Relaxed structures: Cmcm LaRh(010) on P42/mnm V8N(100)

3 cells of LaRh(010) on 2 of V8N(100), with [10-1] along [001]; the film is strained by +4.5% and +0.5% in the plane and −4.0% along its normal. The learned potential PET-MAD placed the film on the substrate, for up to three pairs of terminations. DFT then relaxed up to 6 Å on each side of the interface, with the rest of the substrate held and the rest of the film rigid, and the same atoms of each slab alone.

The interface (12 La, 6 N, 12 Rh and 48 V atoms), relaxed in r2SCAN+rVV10:
78
Lattice="-5.9077 0 0 -2.9538 -8.6726 0 0 0 35.84" pbc="T T F"
V -5.913 -1.498 6.977
V -2.96 -1.498 6.977
V -4.432 -3.303 7.39
V -1.478 -3.303 7.39
V -5.91 -5.374 7.462
V -2.956 -5.374 7.462
V -7.387 -7.516 7.617
V -4.433 -7.516 7.617
N -5.912 -0.054 8.213
N -2.958 -0.054 8.213
V -4.434 -0.99 9.299
V -1.48 -0.99 9.299
V -5.908 -3.197 9.396
V -2.954 -3.197 9.396
V -7.386 -5.321 9.485
V -4.432 -5.321 9.485
V -5.909 -7.369 9.687
V -2.955 -7.369 9.687
V -4.431 -2.964 11.344
V -1.477 -2.964 11.344
V -5.906 -0.988 11.566
V -2.952 -0.988 11.566
V -7.385 -7.572 11.683
V -4.431 -7.572 11.683
V -5.908 -5.314 11.7
V -2.954 -5.314 11.7
N -4.431 -4.336 12.678
N -1.477 -4.336 12.678
V -5.909 -3.349 13.649
V -2.951 -3.349 13.647
V -4.424 -1.092 13.67
V -1.47 -1.081 13.674
V -5.902 -7.678 13.783
V -2.948 -7.679 13.783
V -7.381 -5.692 14.035
V -4.427 -5.699 14.018
V -5.91 -1.334 15.649
V -2.932 -1.336 15.648
V -4.423 -3.342 15.874
V -1.47 -3.348 15.868
V -4.42 -7.692 16.035
V -5.903 -5.462 15.992
V -2.942 -5.463 15.989
V -7.375 -7.674 16.054
N -8.847 -8.656 17.064
N -5.905 -8.659 17.065
V -4.41 -5.361 17.843
V -4.428 -1.1 17.814
V -5.929 -3.274 17.926
V -2.904 -3.271 17.927
V -1.472 -1.004 17.938
V -7.366 -5.354 18.197
V -5.883 -7.313 18.411
V -2.949 -7.334 18.439
Rh -4.398 -2.945 19.854
Rh -4.328 -8.542 20.369
Rh -7.436 -6.02 20.633
La -1.451 -2.892 20.701
La -4.481 -5.725 20.759
La -4.332 -0.172 20.779
Rh -5.621 -7.509 22.881
Rh -0.39 -1.128 22.851
Rh -2.824 -4.382 22.987
La -2.824 -7.177 23.631
La -5.878 -4.328 23.649
La -3.025 -1.499 23.718
La -5.876 -7.231 26.051
La -2.923 -4.34 26.051
La -5.876 -1.449 26.051
Rh -2.912 -7.223 26.572
Rh -5.866 -4.332 26.572
Rh -2.912 -1.441 26.572
Rh -4.399 -5.789 28.489
Rh -1.446 -2.898 28.489
Rh -4.399 -0.007 28.489
La -7.36 -5.793 29.08
La -4.406 -2.902 29.08
La -1.453 -0.012 29.08

The strained slab of Cmcm LaRh(010) alone (12 La and 12 Rh atoms), relaxed in r2SCAN+rVV10:
24
Lattice="-5.9077 0 0 -2.9538 -8.6726 0 0 0 21.6" pbc="T T F"
La -4.4 -5.775 6.44
La -1.441 -2.958 6.451
La -4.464 -0.059 6.465
Rh -4.229 -8.511 7.101
Rh -7.231 -5.615 7.092
Rh -4.324 -2.847 7.085
Rh -5.884 -7.224 8.952
Rh -2.912 -4.32 9.001
Rh -5.857 -1.442 8.979
La -2.895 -7.197 9.567
La -5.846 -4.314 9.581
La -2.893 -1.419 9.56
La -5.865 -7.216 11.973
La -2.911 -4.325 11.973
La -5.865 -1.434 11.973
Rh -2.9 -7.208 12.494
Rh -5.854 -4.318 12.494
Rh -2.9 -1.427 12.494
Rh -7.342 -8.665 14.412
Rh -4.388 -5.774 14.412
Rh -1.434 -2.883 14.412
La -4.395 -8.67 15.002
La -7.349 -5.779 15.002
La -4.395 -2.888 15.002

The interface (12 La, 6 N, 12 Rh and 48 V atoms), relaxed in r2SCAN+rVV10:
78
Lattice="-5.9077 0 0 -2.9538 -8.6726 0 0 0 35.84" pbc="T T F"
V -7.387 -7.615 6.676
V -4.433 -7.615 6.676
V -5.911 -5.462 6.718
V -2.957 -5.462 6.718
N -4.435 -4.228 7.242
N -1.481 -4.228 7.242
V -4.436 -1.101 8.348
V -1.482 -1.101 8.348
V -5.91 -3.414 8.351
V -2.956 -3.414 8.351
V -5.909 -7.652 8.56
V -2.955 -7.652 8.56
V -7.385 -5.615 8.74
V -4.431 -5.615 8.74
V -5.908 -1.339 10.307
V -2.954 -1.339 10.307
V -4.43 -3.315 10.573
V -1.476 -3.315 10.573
V -7.385 -7.681 10.736
V -4.431 -7.681 10.736
V -5.908 -5.413 10.715
V -2.954 -5.413 10.715
N -2.954 0 11.689
N 0 0 11.689
V -5.908 -3.236 12.685
V -2.954 -3.236 12.685
V -4.431 -0.978 12.667
V -1.477 -0.978 12.667
V -7.385 -5.332 12.79
V -4.431 -5.332 12.79
V -5.908 -7.311 13.051
V -2.954 -7.311 13.051
V -4.458 -3 14.652
V -1.5 -2.991 14.652
V -5.927 -0.95 14.896
V -2.958 -0.961 14.907
V -7.39 -7.552 15.044
V -2.971 -5.34 15.035
V -4.441 -7.551 15.054
V -5.922 -5.368 15.079
N -4.446 -4.371 16.016
N -1.491 -4.352 16.012
V -5.948 -3.221 16.858
V -2.981 -3.248 16.88
V -4.466 -1.077 16.924
V -1.539 -1.028 17.04
V -2.965 -7.692 17.207
V -5.952 -7.63 17.174
V -4.392 -5.653 17.44
V -7.444 -5.639 17.397
V -4.338 -3.302 18.907
V -3.31 -1.347 19.006
V -5.873 -1.041 19.02
V -1.399 -3.124 19.05
Rh -5.888 -5.271 19.28
La -5.196 -7.964 20.632
La -2.449 -5.773 20.627
Rh -2.466 -2.694 21.108
Rh -8.12 -8.627 21.154
La -5.383 -2.978 21.466
Rh -3.784 -6.937 23.191
Rh -3.728 -1.076 23.267
Rh -6.993 -4.081 23.413
La -6.776 -6.982 23.867
La -0.954 -1.06 23.86
La -3.788 -4.1 24.061
La -3.835 -6.942 26.358
La -6.789 -4.051 26.358
La -3.835 -1.161 26.358
Rh -6.778 -6.935 26.88
Rh -3.824 -4.044 26.88
Rh -0.871 -1.153 26.88
Rh -5.312 -8.391 28.797
Rh -2.358 -5.5 28.797
Rh -5.312 -2.61 28.797
La -8.273 -8.396 29.388
La -5.319 -5.505 29.388
La -2.365 -2.614 29.388

The interface (12 La, 6 N, 12 Rh and 48 V atoms), relaxed in r2SCAN+rVV10:
78
Lattice="-5.9077 0 0 -2.9538 -8.6726 0 0 0 35.84" pbc="T T F"
V -5.915 -7.437 6.638
V -2.961 -7.437 6.638
V -7.381 -5.486 6.729
V -4.427 -5.486 6.729
V -5.911 -1.244 8.08
V -2.958 -1.244 8.08
V -4.43 -3.234 8.454
V -1.476 -3.234 8.454
V -7.387 -7.575 8.632
V -4.433 -7.575 8.632
V -5.908 -5.41 8.634
V -2.954 -5.41 8.634
N -5.911 -0.041 9.541
N -2.957 -0.041 9.541
V -5.906 -3.175 10.511
V -2.952 -3.175 10.511
V -4.434 -0.99 10.511
V -1.48 -0.99 10.511
V -7.384 -5.297 10.683
V -4.431 -5.297 10.683
V -5.909 -7.334 10.909
V -2.956 -7.334 10.909
V -4.431 -2.975 12.507
V -1.477 -2.975 12.507
V -5.908 -0.995 12.768
V -2.954 -0.995 12.768
V -7.385 -7.572 12.874
V -4.431 -7.572 12.874
V -5.908 -5.314 12.891
V -2.954 -5.314 12.891
N -4.429 -4.331 13.861
N -1.475 -4.33 13.861
V -5.901 -3.345 14.826
V -2.958 -3.348 14.827
V -1.471 -1.088 14.839
V -4.427 -1.072 14.856
V -5.899 -7.666 14.964
V -2.955 -7.667 14.964
V -7.379 -5.689 15.212
V -4.426 -5.68 15.228
V -5.892 -1.318 16.836
V -2.95 -1.313 16.83
V -1.46 -3.389 17.025
V -4.418 -3.312 16.997
V -7.389 -7.786 17.174
V -4.424 -7.734 17.233
V -5.916 -5.519 17.208
V -2.921 -5.526 17.22
N -5.909 -8.552 18.312
N -2.946 -8.581 18.327
V -1.493 -1.178 18.794
V -5.878 -3.259 18.981
V -2.905 -3.279 18.971
Rh -4.391 -5.295 19.17
V -4.408 -0.841 19.154
La -7.242 -5.96 20.38
La -4.211 -8.247 20.924
Rh -1.381 -2.908 20.95
La -4.3 -3.139 21.508
Rh -4.265 -0.02 21.476
Rh -2.897 -7.149 23.346
Rh -6.117 -4.25 23.297
Rh -2.715 -1.426 23.329
La -5.86 -7.138 23.946
La -5.902 -1.345 23.993
La -2.847 -4.382 24.099
La -2.904 -7.186 26.416
La -5.858 -4.295 26.416
La -2.904 -1.404 26.416
Rh -5.847 -7.178 26.937
Rh -2.893 -4.287 26.937
Rh -5.847 -1.397 26.937
Rh -4.381 -8.635 28.854
Rh -7.335 -5.744 28.854
Rh -4.381 -2.853 28.854
La -7.342 -8.64 29.445
La -4.388 -5.749 29.445
La -1.434 -2.858 29.445
